Relaxed structures from a DFT study of these cases:
- a 2-atom Cu cluster on α-cristobalite SiO2(101) with 4.9 Si-H per nm²
- a single Cu adatom on α-cristobalite SiO2(101) with 4.9 Si-H per nm²
- a 3-atom Cu cluster on α-cristobalite SiO2(101) with 4.9 Si-H per nm²
- a 4-atom Cu cluster on α-cristobalite SiO2(101) with 4.9 Si-H per nm²
- a 5-atom Cu cluster on α-cristobalite SiO2(101) with 4.9 Si-H per nm²
- a 6-atom Cu cluster on α-cristobalite SiO2(101) with 4.9 Si-H per nm²

They can include metastable forms and reference structures, such as a clean host or a free molecule. Learned potentials proposed many of the starting structures, and made any amorphous part.

A slab (Cu3H16O56Si32, net moment 1 μB), relaxed in r2SCAN+rVV10 with the first 40 atoms held:
107
Lattice="12.8567 0 0 -2.0524 12.6918 0 0 0 26.7" pbc="T T F"
H 7.08 2.814 2
H 3.353 5.987 2
H -0.375 9.16 2
H 8.755 12.333 2
H 1.73 0.184 2.474
H 10.859 3.357 2.474
H 7.132 6.53 2.474
H 3.405 9.703 2.474
O 5.86 1.102 3.332
O 2.133 4.275 3.332
O 11.262 7.448 3.332
O 7.535 10.621 3.332
Si 6.589 2.542 3.355
Si 2.862 5.715 3.355
Si -0.866 8.888 3.355
Si 8.264 12.061 3.355
Si 2.254 0.294 3.843
O 9.267 0.518 3.774
Si 11.383 3.467 3.843
O 5.539 3.691 3.774
Si 7.656 6.64 3.843
O 1.812 6.864 3.774
Si 3.929 9.813 3.843
O 10.941 10.037 3.774
O 0 2.816 3.898
O 9.129 5.989 3.898
O 5.402 9.162 3.898
O 1.675 12.335 3.898
Si 5.232 0.017 4.345
O 2.383 1.84 4.29
Si 1.505 3.19 4.345
O 11.512 5.013 4.29
Si 10.634 6.363 4.345
O 7.785 8.186 4.29
Si 6.907 9.536 4.345
O 4.058 11.359 4.29
O 7.806 2.578 4.414
O 4.078 5.75 4.414
O 0.351 8.923 4.414
O 9.48 12.096 4.414
Si 9.104 1.719 4.846
Si 5.377 4.892 4.847
Si 1.648 8.066 4.84
Si 10.778 11.238 4.847
O 10.408 2.675 4.865
O 6.681 5.846 4.864
O 2.954 9.016 4.868
O -0.775 12.192 4.864
O 5.263 0.647 5.833
O 1.544 3.819 5.833
O 10.666 6.997 5.832
O 6.945 10.17 5.831
O 8.906 1.127 6.332
O 5.177 4.302 6.332
O 1.433 7.465 6.329
O 10.582 10.643 6.332
Si 4.71 0.384 7.326
O 0.244 2.12 7.344
Si 1.006 3.541 7.326
Si 10.132 6.734 7.329
O 5.666 8.453 7.321
Si 6.393 9.894 7.321
O 1.902 11.645 7.331
O 9.419 5.288 7.371
O 3.672 1.546 7.744
O -0.037 4.714 7.73
O 5.343 11.047 7.735
Si 9.521 1.274 7.82
Si 5.805 4.45 7.816
O 3.559 6.973 7.847
Si 2.103 7.65 7.781
O 9.088 7.883 7.757
Si -1.662 10.802 7.821
O 10.992 0.61 7.885
O 7.281 3.797 7.863
O -0.195 10.129 7.897
O 5.952 6.003 8.243
O 2.213 9.191 8.218
O -1.508 12.356 8.238
Si 12.495 1.001 8.349
O 9.675 2.826 8.25
Si 5.064 7.35 8.348
Si 1.309 10.534 8.347
O 5.923 0.406 8.393
O 2.213 3.596 8.394
Si 8.778 4.17 8.355
O 11.379 6.801 8.367
O 7.604 9.936 8.392
O 8.536 0.506 8.838
Si 3.518 2.737 8.845
O 4.837 3.671 8.84
Si -0.221 5.895 8.813
O 1.138 6.839 8.848
Si 8.908 9.085 8.839
O 10.211 10.044 8.848
Si 5.177 12.24 8.828
H 12.52 1.503 9.73
H 8.787 4.664 9.74
H 5.075 7.87 9.721
H 1.353 11.024 9.73
H 3.321 2.188 10.188
H -0.394 5.39 10.178
H 8.716 8.551 10.19
H 4.989 11.701 10.177
Cu 2.203 6.566 10.527
Cu 3.553 5.394 11.902
Cu 3.198 7.69 12.226

A slab (Cu3H16O56Si32, net moment 1 μB), relaxed in r2SCAN+rVV10 with the first 40 atoms held:
107
Lattice="12.8567 0 0 -2.0524 12.6918 0 0 0 26.7" pbc="T T F"
H 7.08 2.814 2
H 3.353 5.987 2
H -0.375 9.16 2
H 8.755 12.333 2
H 1.73 0.184 2.474
H 10.859 3.357 2.474
H 7.132 6.53 2.474
H 3.405 9.703 2.474
O 5.86 1.102 3.332
O 2.133 4.275 3.332
O 11.262 7.448 3.332
O 7.535 10.621 3.332
Si 6.589 2.542 3.355
Si 2.862 5.715 3.355
Si -0.866 8.888 3.355
Si 8.264 12.061 3.355
Si 2.254 0.294 3.843
O 9.267 0.518 3.774
Si 11.383 3.467 3.843
O 5.539 3.691 3.774
Si 7.656 6.64 3.843
O 1.812 6.864 3.774
Si 3.929 9.813 3.843
O 10.941 10.037 3.774
O 0 2.816 3.898
O 9.129 5.989 3.898
O 5.402 9.162 3.898
O 1.675 12.335 3.898
Si 5.232 0.017 4.345
O 2.383 1.84 4.29
Si 1.505 3.19 4.345
O 11.512 5.013 4.29
Si 10.634 6.363 4.345
O 7.785 8.186 4.29
Si 6.907 9.536 4.345
O 4.058 11.359 4.29
O 7.806 2.578 4.414
O 4.078 5.75 4.414
O 0.351 8.923 4.414
O 9.48 12.096 4.414
Si 9.103 1.72 4.84
Si 5.376 4.892 4.847
Si 1.649 8.065 4.846
Si 10.779 11.238 4.846
O 10.408 2.67 4.868
O 6.679 5.848 4.864
O 2.953 9.02 4.864
O -0.774 12.192 4.865
O 5.26 0.649 5.833
O 1.535 3.816 5.835
O 10.67 7 5.83
O 6.949 10.16 5.836
O 8.899 1.113 6.327
O 5.18 4.299 6.331
O 1.448 7.475 6.331
O 10.572 10.65 6.332
Si 4.689 0.397 7.319
O 0.206 2.135 7.334
Si 0.967 3.562 7.324
O 9.325 5.322 7.309
Si 10.097 6.741 7.315
Si 6.389 9.914 7.326
O 1.894 11.656 7.341
O 5.598 8.509 7.358
O 3.663 1.569 7.729
O -0.068 4.735 7.718
O 9.068 7.919 7.716
O 5.386 11.126 7.704
Si 9.536 1.325 7.789
Si 5.779 4.475 7.825
Si 2.048 7.639 7.824
Si -1.673 10.814 7.821
O 10.975 0.623 7.914
O 7.245 3.803 7.914
O 3.515 6.971 7.912
O -0.207 10.143 7.897
O 9.669 2.878 8.185
O 5.935 6.037 8.218
O 2.203 9.197 8.234
O -1.522 12.37 8.233
Si 8.752 4.215 8.346
O 5.904 0.431 8.391
Si 12.491 1.019 8.36
O 2.166 3.592 8.406
O 11.295 6.761 8.4
Si 5.022 7.367 8.357
O 7.585 9.946 8.411
Si 1.298 10.535 8.35
Si 3.488 2.753 8.834
O 4.775 3.732 8.84
Si -0.244 5.914 8.825
O 1.049 6.888 8.841
Si 8.901 9.09 8.829
O 10.195 10.061 8.848
Si 5.151 12.272 8.818
O 8.511 0.596 8.858
H 12.528 1.52 9.74
H 8.829 4.718 9.723
H 5.065 7.854 9.743
H 1.335 11.037 9.731
H 3.31 2.2 10.178
H -0.424 5.361 10.17
H 8.718 8.534 10.172
H 5.011 11.722 10.168
Cu 8.506 1.594 10.591
Cu 7.258 2.781 12.058
Cu 9.584 2.615 12.292

A slab (Cu3H16O56Si32, net moment 1 μB), relaxed in PBEsol with the first 40 atoms held:
107
Lattice="12.8567 0 0 -2.0524 12.6918 0 0 0 26.7" pbc="T T F"
H 7.08 2.814 2
H 3.353 5.987 2
H -0.375 9.16 2
H 8.755 12.333 2
H 1.73 0.184 2.474
H 10.859 3.357 2.474
H 7.132 6.53 2.474
H 3.405 9.703 2.474
O 5.86 1.102 3.332
O 2.133 4.275 3.332
O 11.262 7.448 3.332
O 7.535 10.621 3.332
Si 6.589 2.542 3.355
Si 2.862 5.715 3.355
Si -0.866 8.888 3.355
Si 8.264 12.061 3.355
Si 2.254 0.294 3.843
O 9.267 0.518 3.774
Si 11.383 3.467 3.843
O 5.539 3.691 3.774
Si 7.656 6.64 3.843
O 1.812 6.864 3.774
Si 3.929 9.813 3.843
O 10.941 10.037 3.774
O 0 2.816 3.898
O 9.129 5.989 3.898
O 5.402 9.162 3.898
O 1.675 12.335 3.898
Si 5.232 0.017 4.345
O 2.383 1.84 4.29
Si 1.505 3.19 4.345
O 11.512 5.013 4.29
Si 10.634 6.363 4.345
O 7.785 8.186 4.29
Si 6.907 9.536 4.345
O 4.058 11.359 4.29
O 7.806 2.578 4.414
O 4.078 5.75 4.414
O 0.351 8.923 4.414
O 9.48 12.096 4.414
Si 9.108 1.719 4.858
O 10.415 2.676 4.883
Si 5.379 4.89 4.861
O 6.687 5.847 4.883
Si 1.652 8.064 4.859
O 2.96 9.021 4.882
Si 10.781 11.237 4.86
O -0.768 12.196 4.881
O 5.26 0.647 5.848
O 1.474 3.842 5.825
O 10.692 6.99 5.846
O 6.949 10.148 5.85
O 8.911 1.132 6.355
O 5.179 4.303 6.362
O 1.457 7.478 6.36
O 10.586 10.65 6.357
O 9.457 5.226 7.335
Si 10.16 6.685 7.345
Si 6.415 9.846 7.35
Si 4.75 0.342 7.357
O 0.366 2.076 7.441
Si 1.039 3.54 7.35
O 5.683 8.4 7.355
O 1.957 11.594 7.351
Si 9.563 1.255 7.839
O 3.687 1.47 7.842
Si 5.843 4.428 7.842
O -0.031 4.658 7.846
Si 2.093 7.623 7.848
O 9.087 7.816 7.784
O 5.357 10.993 7.782
O 11.047 0.605 7.863
O 7.321 3.772 7.855
O 3.553 6.928 7.909
O -0.166 10.095 7.901
Si -1.639 10.773 7.851
O 2.394 3.688 8.228
O 9.708 2.796 8.327
O 5.964 5.969 8.328
O 2.257 9.168 8.309
O -1.479 12.313 8.334
O 5.98 0.391 8.414
Si 12.531 0.976 8.427
Si 8.814 4.152 8.371
O 11.368 6.733 8.432
Si 5.056 7.318 8.398
O 7.631 9.895 8.424
Si 1.333 10.505 8.385
Si 3.563 2.747 8.841
O 8.605 0.451 8.87
O 4.941 3.588 8.902
Si -0.178 5.888 8.898
O 1.103 6.873 8.896
Si 8.934 9.026 8.867
O 10.249 9.977 8.877
Si 5.225 12.206 8.863
H 12.498 1.474 9.823
H 8.809 4.695 9.751
H 5.073 7.852 9.78
H 1.343 11.034 9.77
H 3.364 2.056 10.249
H 8.741 8.501 10.236
H 5.025 11.693 10.235
H -0.658 5.535 10.361
Cu 0.589 4.623 10.836
Cu 2.274 3.092 10.851
Cu 2.671 5.208 11.715

A slab (Cu3H16O56Si32, net moment 1 μB), relaxed in rev-vdW-DF2 with the first 40 atoms held:
107
Lattice="12.8567 0 0 -2.0524 12.6918 0 0 0 26.7" pbc="T T F"
H 7.08 2.814 2
H 3.353 5.987 2
H -0.375 9.16 2
H 8.755 12.333 2
H 1.73 0.184 2.474
H 10.859 3.357 2.474
H 7.132 6.53 2.474
H 3.405 9.703 2.474
O 5.86 1.102 3.332
O 2.133 4.275 3.332
O 11.262 7.448 3.332
O 7.535 10.621 3.332
Si 6.589 2.542 3.355
Si 2.862 5.715 3.355
Si -0.866 8.888 3.355
Si 8.264 12.061 3.355
Si 2.254 0.294 3.843
O 9.267 0.518 3.774
Si 11.383 3.467 3.843
O 5.539 3.691 3.774
Si 7.656 6.64 3.843
O 1.812 6.864 3.774
Si 3.929 9.813 3.843
O 10.941 10.037 3.774
O 0 2.816 3.898
O 9.129 5.989 3.898
O 5.402 9.162 3.898
O 1.675 12.335 3.898
Si 5.232 0.017 4.345
O 2.383 1.84 4.29
Si 1.505 3.19 4.345
O 11.512 5.013 4.29
Si 10.634 6.363 4.345
O 7.785 8.186 4.29
Si 6.907 9.536 4.345
O 4.058 11.359 4.29
O 7.806 2.578 4.414
O 4.078 5.75 4.414
O 0.351 8.923 4.414
O 9.48 12.096 4.414
Si 9.105 1.716 4.864
O 10.416 2.675 4.893
Si 5.378 4.888 4.866
O 6.689 5.846 4.892
Si 1.651 8.061 4.865
O 2.961 9.021 4.891
Si 10.78 11.234 4.866
O -0.767 12.195 4.891
O 5.268 0.654 5.847
O 1.479 3.844 5.834
O 10.683 7.006 5.842
O 6.949 10.162 5.848
O 8.893 1.111 6.354
O 5.173 4.284 6.362
O 1.45 7.457 6.361
O 10.577 10.626 6.357
Si 4.737 0.339 7.348
O 9.458 5.218 7.322
Si 10.138 6.692 7.336
O 5.677 8.393 7.331
Si 6.399 9.85 7.343
O 1.947 11.584 7.327
O 0.334 2.068 7.423
Si 1.019 3.533 7.356
O 11.035 0.555 7.848
Si 9.556 1.226 7.837
O 3.662 1.469 7.813
O 7.327 3.742 7.849
Si 5.85 4.41 7.84
Si 2.101 7.601 7.848
O 9.049 7.811 7.778
O 5.327 10.99 7.777
O -0.052 4.651 7.867
O 3.561 6.897 7.904
O -0.164 10.063 7.895
Si -1.64 10.746 7.85
O 9.728 2.776 8.308
O 2.346 3.655 8.286
O 5.987 5.957 8.314
O 2.275 9.154 8.294
O -1.471 12.294 8.319
O 5.952 0.39 8.427
Si 12.52 0.949 8.407
Si 8.826 4.131 8.36
O 11.352 6.759 8.422
Si 5.068 7.304 8.386
O 7.608 9.901 8.431
Si 1.339 10.488 8.371
Si 3.556 2.728 8.842
O 8.588 0.441 8.877
O 4.93 3.581 8.897
Si -0.202 5.905 8.895
O 1.102 6.863 8.9
Si 8.909 9.02 8.874
O 10.239 9.959 8.88
Si 5.201 12.199 8.872
H 8.823 4.671 9.736
H 1.35 11.022 9.749
H 12.475 1.44 9.798
H 5.088 7.846 9.759
H 3.362 2.064 10.232
H 8.714 8.489 10.235
H 5.003 11.677 10.235
H -0.627 5.526 10.335
Cu 2.322 3.118 11.011
Cu 0.623 4.645 10.978
Cu 2.78 5.324 11.714

A slab (Cu3H16O56Si32, net moment 1 μB), relaxed in PBEsol with the first 40 atoms held:
107
Lattice="12.8567 0 0 -2.0524 12.6918 0 0 0 26.7" pbc="T T F"
H 7.08 2.814 2
H 3.353 5.987 2
H -0.375 9.16 2
H 8.755 12.333 2
H 1.73 0.184 2.474
H 10.859 3.357 2.474
H 7.132 6.53 2.474
H 3.405 9.703 2.474
O 5.86 1.102 3.332
O 2.133 4.275 3.332
O 11.262 7.448 3.332
O 7.535 10.621 3.332
Si 6.589 2.542 3.355
Si 2.862 5.715 3.355
Si -0.866 8.888 3.355
Si 8.264 12.061 3.355
Si 2.254 0.294 3.843
O 9.267 0.518 3.774
Si 11.383 3.467 3.843
O 5.539 3.691 3.774
Si 7.656 6.64 3.843
O 1.812 6.864 3.774
Si 3.929 9.813 3.843
O 10.941 10.037 3.774
O 0 2.816 3.898
O 9.129 5.989 3.898
O 5.402 9.162 3.898
O 1.675 12.335 3.898
Si 5.232 0.017 4.345
O 2.383 1.84 4.29
Si 1.505 3.19 4.345
O 11.512 5.013 4.29
Si 10.634 6.363 4.345
O 7.785 8.186 4.29
Si 6.907 9.536 4.345
O 4.058 11.359 4.29
O 7.806 2.578 4.414
O 4.078 5.75 4.414
O 0.351 8.923 4.414
O 9.48 12.096 4.414
Si 9.107 1.718 4.859
O 10.414 2.676 4.882
Si 5.38 4.891 4.859
O 6.688 5.847 4.881
Si 1.65 8.064 4.857
O 2.96 9.017 4.886
Si 10.78 11.237 4.86
O -0.767 12.193 4.882
O 5.259 0.633 5.85
O 1.535 3.82 5.841
O 10.665 6.997 5.84
O 6.953 10.165 5.843
O 8.908 1.134 6.356
O 5.179 4.308 6.356
O 1.429 7.485 6.365
O 10.577 10.653 6.358
Si 1.019 3.516 7.345
O 5.694 8.405 7.322
Si 6.407 9.86 7.339
Si 4.721 0.346 7.353
O 0.282 2.076 7.362
O 9.484 5.251 7.412
Si 10.164 6.718 7.352
O 1.932 11.589 7.353
O 3.665 1.49 7.796
Si 5.823 4.437 7.844
O -0.05 4.662 7.779
Si 2.105 7.63 7.831
O 9.092 7.843 7.801
O 5.335 10.998 7.767
O 11.007 0.588 7.908
Si 9.531 1.257 7.853
O 7.309 3.789 7.868
O 3.572 6.963 7.861
O -0.195 10.104 7.92
Si -1.662 10.792 7.855
O 9.687 2.798 8.335
O 5.968 5.982 8.317
O 2.199 9.155 8.347
O -1.494 12.336 8.321
O 5.938 0.382 8.426
Si 12.506 0.991 8.398
O 2.254 3.597 8.389
Si 8.798 4.158 8.406
O 11.433 6.826 8.371
Si 5.076 7.337 8.389
O 7.61 9.912 8.428
Si 1.302 10.518 8.4
O 8.557 0.462 8.873
Si 3.535 2.71 8.884
O 4.882 3.617 8.872
Si -0.218 5.857 8.862
O 1.183 6.762 8.909
Si 8.915 9.053 8.882
O 10.22 10.019 8.892
Si 5.189 12.2 8.862
H 12.52 1.524 9.781
H 8.781 4.667 9.797
H 5.086 7.899 9.759
H 1.324 11.052 9.781
H -0.445 5.37 10.24
H 8.719 8.528 10.25
H 4.999 11.668 10.228
H 3.306 2.202 10.256
Cu 2.264 5.871 10.331
Cu 4.132 5.609 11.578
Cu 2.275 4.216 11.897

A slab (Cu3H16O56Si32, net moment 1 μB), relaxed in rev-vdW-DF2 with the first 40 atoms held:
107
Lattice="12.8567 0 0 -2.0524 12.6918 0 0 0 26.7" pbc="T T F"
H 7.08 2.814 2
H 3.353 5.987 2
H -0.375 9.16 2
H 8.755 12.333 2
H 1.73 0.184 2.474
H 10.859 3.357 2.474
H 7.132 6.53 2.474
H 3.405 9.703 2.474
O 5.86 1.102 3.332
O 2.133 4.275 3.332
O 11.262 7.448 3.332
O 7.535 10.621 3.332
Si 6.589 2.542 3.355
Si 2.862 5.715 3.355
Si -0.866 8.888 3.355
Si 8.264 12.061 3.355
Si 2.254 0.294 3.843
O 9.267 0.518 3.774
Si 11.383 3.467 3.843
O 5.539 3.691 3.774
Si 7.656 6.64 3.843
O 1.812 6.864 3.774
Si 3.929 9.813 3.843
O 10.941 10.037 3.774
O 0 2.816 3.898
O 9.129 5.989 3.898
O 5.402 9.162 3.898
O 1.675 12.335 3.898
Si 5.232 0.017 4.345
O 2.383 1.84 4.29
Si 1.505 3.19 4.345
O 11.512 5.013 4.29
Si 10.634 6.363 4.345
O 7.785 8.186 4.29
Si 6.907 9.536 4.345
O 4.058 11.359 4.29
O 7.806 2.578 4.414
O 4.078 5.75 4.414
O 0.351 8.923 4.414
O 9.48 12.096 4.414
Si 9.105 1.715 4.865
O 10.415 2.676 4.892
Si 5.378 4.888 4.865
O 6.689 5.847 4.891
Si 1.648 8.061 4.865
O 2.962 9.015 4.896
Si 10.779 11.234 4.866
O -0.766 12.192 4.891
O 5.266 0.644 5.849
O 1.541 3.83 5.842
O 10.659 7.013 5.836
O 6.956 10.185 5.839
O 8.897 1.115 6.359
O 5.164 4.291 6.358
O 1.421 7.463 6.37
O 10.568 10.631 6.359
Si 4.709 0.346 7.345
O 0.274 2.07 7.344
Si 1.007 3.518 7.341
Si 10.142 6.724 7.343
O 5.689 8.402 7.281
Si 6.392 9.868 7.328
O 1.933 11.578 7.334
O 9.469 5.248 7.389
O 3.638 1.487 7.774
Si 5.817 4.417 7.846
O -0.07 4.665 7.769
Si 2.103 7.603 7.837
O 9.057 7.841 7.793
O 5.307 10.997 7.759
O 11.007 0.561 7.902
Si 9.53 1.239 7.854
O 7.303 3.76 7.866
O 3.573 6.932 7.863
O -0.191 10.076 7.914
Si -1.661 10.769 7.856
O 9.699 2.789 8.32
O 5.975 5.971 8.305
O 2.215 9.138 8.34
O -1.482 12.321 8.308
O 5.918 0.389 8.434
Si 12.511 0.976 8.386
O 2.229 3.593 8.407
Si 8.798 4.146 8.392
O 11.41 6.835 8.368
Si 5.085 7.333 8.36
O 7.587 9.919 8.432
Si 1.311 10.501 8.388
O 8.549 0.451 8.879
Si 3.514 2.694 8.881
O 4.859 3.613 8.877
Si -0.243 5.859 8.859
O 1.174 6.744 8.92
Si 8.892 9.051 8.885
O 10.212 10.003 8.895
Si 5.17 12.198 8.866
H 5.105 7.913 9.715
H 12.523 1.511 9.763
H 8.784 4.664 9.776
H 1.331 11.042 9.762
H 3.3 2.159 10.235
H -0.495 5.363 10.221
H 8.692 8.52 10.245
H 4.978 11.656 10.223
Cu 2.242 5.965 10.498
Cu 4.087 5.736 11.839
Cu 2.156 4.356 12.16

A slab (Cu4H16O56Si32), relaxed in r2SCAN+rVV10 with the first 40 atoms held:
108
Lattice="12.8567 0 0 -2.0524 12.6918 0 0 0 26.7" pbc="T T F"
H 7.08 2.814 2
H 3.353 5.987 2
H -0.375 9.16 2
H 8.755 12.333 2
H 1.73 0.184 2.474
H 10.859 3.357 2.474
H 7.132 6.53 2.474
H 3.405 9.703 2.474
O 5.86 1.102 3.332
O 2.133 4.275 3.332
O 11.262 7.448 3.332
O 7.535 10.621 3.332
Si 6.589 2.542 3.355
Si 2.862 5.715 3.355
Si -0.866 8.888 3.355
Si 8.264 12.061 3.355
Si 2.254 0.294 3.843
O 9.267 0.518 3.774
Si 11.383 3.467 3.843
O 5.539 3.691 3.774
Si 7.656 6.64 3.843
O 1.812 6.864 3.774
Si 3.929 9.813 3.843
O 10.941 10.037 3.774
O 0 2.816 3.898
O 9.129 5.989 3.898
O 5.402 9.162 3.898
O 1.675 12.335 3.898
Si 5.232 0.017 4.345
O 2.383 1.84 4.29
Si 1.505 3.19 4.345
O 11.512 5.013 4.29
Si 10.634 6.363 4.345
O 7.785 8.186 4.29
Si 6.907 9.536 4.345
O 4.058 11.359 4.29
O 7.806 2.578 4.414
O 4.078 5.75 4.414
O 0.351 8.923 4.414
O 9.48 12.096 4.414
Si 9.104 1.718 4.845
Si 5.374 4.894 4.839
Si 1.65 8.064 4.848
Si 10.78 11.239 4.845
O 10.405 2.679 4.866
O 6.681 5.844 4.867
O 2.953 9.02 4.864
O -0.774 12.194 4.863
O 5.28 0.641 5.835
O 1.534 3.842 5.829
O 10.59 6.986 5.828
O 6.976 10.167 5.835
O 8.928 1.11 6.329
O 5.146 4.296 6.318
O 1.473 7.466 6.336
O 10.603 10.643 6.332
Si 4.779 0.319 7.333
O 0.319 2.109 7.331
Si 1.061 3.541 7.344
O 5.833 8.383 7.341
Si 6.489 9.854 7.341
O 2.017 11.563 7.331
Si 10.218 6.731 7.374
O 9.496 5.293 7.536
O 7.338 3.761 7.674
O 11.064 0.592 7.838
Si 9.582 1.23 7.801
O 3.717 1.439 7.798
Si 5.852 4.397 7.763
O 3.662 6.967 7.762
Si 2.175 7.589 7.79
O -0.134 10.118 7.842
Si -1.585 10.818 7.795
O 5.404 10.959 7.793
O 0.019 4.648 7.877
O 9.201 7.883 7.87
O 11.601 6.85 8.187
O -1.409 12.37 8.202
Si 12.561 0.991 8.321
O 9.713 2.782 8.254
Si 8.778 4.093 8.336
O 6.014 5.927 8.259
Si 5.146 7.293 8.318
O 2.268 9.129 8.266
Si 1.369 10.471 8.34
O 6.018 0.368 8.37
O 2.326 3.566 8.35
O 7.708 9.931 8.403
O 8.628 0.436 8.829
Si 3.595 2.683 8.831
O 4.947 3.577 8.816
Si -0.092 5.947 8.849
Si 5.253 12.194 8.837
O 1.309 6.739 8.852
Si 9.026 9.124 8.893
O 10.281 10.128 8.864
H 12.558 1.477 9.708
H 5.115 7.792 9.701
H 1.372 10.988 9.716
H 8.446 4.323 9.798
H 3.381 2.212 10.202
H -0.28 5.274 10.244
H 5.051 11.704 10.203
H 8.616 8.766 10.338
Cu 9.355 5.511 10.559
Cu 11.537 6.332 10.874
Cu 9.816 7.802 10.864
Cu -0.835 8.585 11.162

A slab (Cu4H16O56Si32), relaxed in r2SCAN+rVV10 with the first 40 atoms held:
108
Lattice="12.8567 0 0 -2.0524 12.6918 0 0 0 26.7" pbc="T T F"
H 7.08 2.814 2
H 3.353 5.987 2
H -0.375 9.16 2
H 8.755 12.333 2
H 1.73 0.184 2.474
H 10.859 3.357 2.474
H 7.132 6.53 2.474
H 3.405 9.703 2.474
O 5.86 1.102 3.332
O 2.133 4.275 3.332
O 11.262 7.448 3.332
O 7.535 10.621 3.332
Si 6.589 2.542 3.355
Si 2.862 5.715 3.355
Si -0.866 8.888 3.355
Si 8.264 12.061 3.355
Si 2.254 0.294 3.843
O 9.267 0.518 3.774
Si 11.383 3.467 3.843
O 5.539 3.691 3.774
Si 7.656 6.64 3.843
O 1.812 6.864 3.774
Si 3.929 9.813 3.843
O 10.941 10.037 3.774
O 0 2.816 3.898
O 9.129 5.989 3.898
O 5.402 9.162 3.898
O 1.675 12.335 3.898
Si 5.232 0.017 4.345
O 2.383 1.84 4.29
Si 1.505 3.19 4.345
O 11.512 5.013 4.29
Si 10.634 6.363 4.345
O 7.785 8.186 4.29
Si 6.907 9.536 4.345
O 4.058 11.359 4.29
O 7.806 2.578 4.414
O 4.078 5.75 4.414
O 0.351 8.923 4.414
O 9.48 12.096 4.414
Si 9.104 1.712 4.837
Si 5.377 4.893 4.846
Si 1.65 8.066 4.844
Si 10.779 11.238 4.844
O 10.402 2.675 4.866
O 6.682 5.846 4.865
O 2.953 9.021 4.862
O -0.776 12.195 4.862
O 5.267 0.673 5.826
O 1.451 3.81 5.835
O 10.695 6.998 5.832
O 6.957 10.182 5.825
O 8.928 1.028 6.288
O 5.183 4.317 6.343
O 1.469 7.476 6.333
O 10.599 10.633 6.328
Si 4.751 0.432 7.336
Si 6.438 9.956 7.333
Si 1.038 3.658 7.388
O 9.405 5.413 7.439
Si 10.193 6.819 7.353
O 5.699 8.523 7.382
O 1.933 11.708 7.364
O 0.313 2.232 7.615
Si 9.578 1.268 7.746
O 9.171 8.007 7.729
O 5.404 11.124 7.741
O 3.725 1.597 7.784
O 7.321 3.841 7.822
Si 5.853 4.505 7.803
O 0.042 4.851 7.82
Si 2.129 7.682 7.795
Si -1.604 10.846 7.792
O 11.058 0.636 7.857
O 3.592 7.004 7.851
O -0.146 10.154 7.87
O 9.711 2.863 7.954
O -1.423 12.415 8.127
O 2.406 3.795 8.235
O 6.001 6.056 8.218
O 2.299 9.248 8.162
Si 8.832 4.173 8.276
Si 1.356 10.551 8.335
O 5.984 0.48 8.379
Si 12.529 0.999 8.44
O 11.412 6.874 8.408
Si 5.084 7.386 8.351
O 7.663 10.027 8.386
O 8.598 0.595 8.835
Si 3.586 2.852 8.798
Si 8.974 9.183 8.831
Si 5.24 12.323 8.823
O 4.941 3.724 8.883
Si -0.146 6.039 8.923
O 1.164 6.99 8.879
O 10.267 10.156 8.87
H 5.088 7.848 9.746
H 1.379 11.004 9.734
H 8.867 4.456 9.763
H 12.575 0.83 9.999
H 3.272 2.392 10.187
H 8.772 8.63 10.174
H 5.052 11.798 10.179
Cu 10.438 3.68 10.26
Cu 12.359 2.32 10.448
H -0.364 6.087 10.482
Cu -0.274 4.537 10.735
Cu 1.667 3.218 10.864
